Relaxed surfaces of NdEuNi3As4 (P4mm)

Miller indices refer to the conventional cell with roughly a = 4.1 Å, c = 9.7 Å. A slab's termination, or an adsorbate's site, needn't be the most stable one. Unless it was free, the lattice is the bulk crystal's, which may come from another functional.

A (001) slab (8 As, 2 Eu, 2 Nd and 6 Ni atoms), relaxed in RPBE with the first 10 atoms held:
18
Lattice="5.9066 0 0 0 5.9066 0 0 0 22.8106" pbc="T T F"
As 1.477 1.477 6.433
As 4.43 1.477 6.433
As 1.477 4.43 6.433
As 4.43 4.43 6.433
Ni 0 0 7.679
Ni 2.953 2.953 7.679
Eu 2.953 0 8.972
Eu 0 2.953 8.972
As 0 0 10.116
As 2.953 2.953 10.116
Ni 1.477 1.477 11.43
Ni 4.43 1.477 11.43
Ni 1.477 4.43 11.43
Ni 4.43 4.43 11.43
As 2.953 0 12.765
As 0 2.953 12.765
Nd 0 0 13.513
Nd 2.953 2.953 13.513

A (001) slab (8 As, 2 Eu, 2 Nd and 6 Ni atoms), relaxed in RPBE with the first 10 atoms held:
18
Lattice="5.9066 0 0 0 5.9066 0 0 0 22.8106" pbc="T T F"
Nd 0 0 6.826
Nd 2.953 2.953 6.826
As 2.953 0 7.58
As 0 2.953 7.58
Ni 1.477 1.477 8.926
Ni 4.43 1.477 8.926
Ni 1.477 4.43 8.926
Ni 4.43 4.43 8.926
As 0 0 10.194
As 2.953 2.953 10.194
Eu 2.953 0 11.325
Eu 0 2.953 11.325
Ni 0 0 12.629
Ni 2.953 2.953 12.629
As 1.477 1.477 13.874
As 4.43 1.477 13.874
As 1.477 4.43 13.874
As 4.43 4.43 13.874

A (001) slab with H added as an adsorbate (8 As, 2 Eu, 1 H, 2 Nd and 6 Ni atoms), relaxed in RPBE with the first 10 atoms held:
19
Lattice="5.9066 0 0 0 5.9066 0 0 0 22.8106" pbc="T T F"
As 1.477 1.477 6.433
As 4.43 1.477 6.433
As 1.477 4.43 6.433
As 4.43 4.43 6.433
Ni 0 0 7.679
Ni 2.953 2.953 7.679
Eu 2.953 0 8.972
Eu 0 2.953 8.972
As 0 0 10.116
As 2.953 2.953 10.116
Ni 1.477 1.477 11.406
Ni 4.43 1.477 11.442
Ni 1.477 4.43 11.375
Ni 4.43 4.43 11.406
As 0.059 3.012 12.692
As 2.895 5.848 12.692
Nd 5.782 0.124 13.622
Nd 3.078 2.829 13.622
H 4.43 1.477 15.036

A (001) slab with CH3 added as an adsorbate (8 As, 1 C, 2 Eu, 3 H, 2 Nd and 6 Ni atoms), relaxed in RPBE with the first 10 atoms held:
22
Lattice="5.9066 0 0 0 5.9066 0 0 0 22.8106" pbc="T T F"
As 1.477 1.477 6.433
As 4.43 1.477 6.433
As 1.477 4.43 6.433
As 4.43 4.43 6.433
Ni 0 0 7.679
Ni 2.953 2.953 7.679
Eu 2.953 0 8.972
Eu 0 2.953 8.972
As 0 0 10.116
As 2.953 2.953 10.116
Ni 1.459 1.462 11.412
Ni 4.446 1.459 11.409
Ni 1.461 4.445 11.413
Ni 4.445 4.448 11.41
As 2.954 0.002 12.711
As 5.9 2.954 12.71
Nd 0.002 0 13.52
Nd 2.941 2.956 13.688
C 2.835 2.983 16.207
H 2.34 2.091 16.637
H 2.292 3.855 16.62
H 3.842 3.015 16.666

A (001) slab with CH3 added as an adsorbate (8 As, 1 C, 2 Eu, 3 H, 2 Nd and 6 Ni atoms), relaxed in RPBE with the first 10 atoms held:
22
Lattice="5.9066 0 0 0 5.9066 0 0 0 22.8106" pbc="T T F"
As 1.477 1.477 6.433
As 4.43 1.477 6.433
As 1.477 4.43 6.433
As 4.43 4.43 6.433
Ni 0 0 7.679
Ni 2.953 2.953 7.679
Eu 2.953 0 8.972
Eu 0 2.953 8.972
As 0 0 10.116
As 2.953 2.953 10.116
Ni 1.481 1.472 11.408
Ni 4.43 1.476 11.434
Ni 1.474 4.431 11.378
Ni 4.435 4.425 11.408
As 0.067 3.014 12.695
As 2.891 5.839 12.694
Nd 5.768 0.137 13.638
Nd 3.095 2.811 13.623
C 4.489 1.406 15.695
H 4.231 0.41 16.115
H 5.47 1.69 16.13
H 3.783 2.08 16.231

A (001) slab with CH3 added as an adsorbate (8 As, 1 C, 2 Eu, 3 H, 2 Nd and 6 Ni atoms, net moment 0.1 μB), relaxed in RPBE with the first 10 atoms held:
22
Lattice="5.9066 0 0 0 5.9066 0 0 0 22.8106" pbc="T T F"
Nd 0 0 6.826
Nd 2.953 2.953 6.826
As 2.953 0 7.58
As 0 2.953 7.58
Ni 1.477 1.477 8.926
Ni 4.43 1.477 8.926
Ni 1.477 4.43 8.926
Ni 4.43 4.43 8.926
As 0 0 10.194
As 2.953 2.953 10.194
Eu 2.918 0.024 11.306
Eu 5.902 2.942 11.315
Ni 3.033 2.915 12.643
Ni 0.098 5.885 12.645
As 4.275 4.632 13.732
As 4.403 1.403 13.849
As 1.409 4.286 13.841
As 1.331 1.657 13.93
C 4.444 4.452 15.726
H 4.876 3.472 15.953
H 3.436 4.541 16.146
H 5.09 5.26 16.083
